Relaxed crystal structures

KMnCl3 (I4/mcm), relaxed in r2SCAN+U+rVV10:
{"group": "I4/mcm", "cell": {"a": 6.921, "c": 10.234}, "sites": [["K", "4b", 0, 0.5, 0.25], ["Mn", "4c", 0, 0, 0], ["Cl", "4a", 0, 0, 0.25], ["Cl", "8h", 0.1914, 0.6914, 0]]}

Mn4AsCl5 (C2/m), relaxed in r2SCAN+U+rVV10:
{"group": "C2/m", "cell": {"a": 16.706, "b": 3.858, "c": 7.852, "beta": 105.15}, "sites": [["As", "2a", 0, 0, 0], ["Mn", "4i", 0.0228, 0.5, 0.2178], ["Mn", "4i", 0.1677, 0, 0.0799], ["Cl", "4i", 0.1775, 0.5, 0.3048], ["Cl", "4i", 0.1748, 0.5, 0.8609], ["Cl", "2d", 0, 0.5, 0.5]]}

Mn4AsCl5 (Pmm2), relaxed in r2SCAN+U+rVV10:
{"group": "Pmm2", "cell": {"a": 4.057, "b": 4.647, "c": 12.398}, "sites": [["Mn", "1a", 0, 0, 0], ["Mn", "1d", 0.5, 0.5, -0.0383], ["As", "1b", 0, 0.5, 0.08], ["Cl", "1c", 0.5, 0, 0.2572], ["Mn", "1a", 0, 0, 0.3583], ["Cl", "1b", 0, 0.5, 0.4333], ["Cl", "1c", 0.5, 0, 0.5408], ["Mn", "1d", 0.5, 0.5, 0.6032], ["Cl", "1b", 0, 0.5, 0.7143], ["Cl", "1c", 0.5, 0, 0.8636]]}

Mn2AsCl (P4mm), relaxed in r2SCAN+U+rVV10:
{"group": "P4mm", "cell": {"a": 4.502, "c": 4.246}, "sites": [["Mn", "2c", 0.5, 0, 0], ["As", "1a", 0, 0, 0.29], ["Cl", "1b", 0.5, 0.5, 0.7079]]}

TlMnCl3 (Pm-3m), relaxed in HSE06:
{"group": "Pm-3m", "cell": {"a": 5.051}, "sites": [["Tl", "1b", 0.5, 0.5, 0.5], ["Mn", "1a", 0, 0, 0], ["Cl", "3d", 0.5, 0, 0]]}
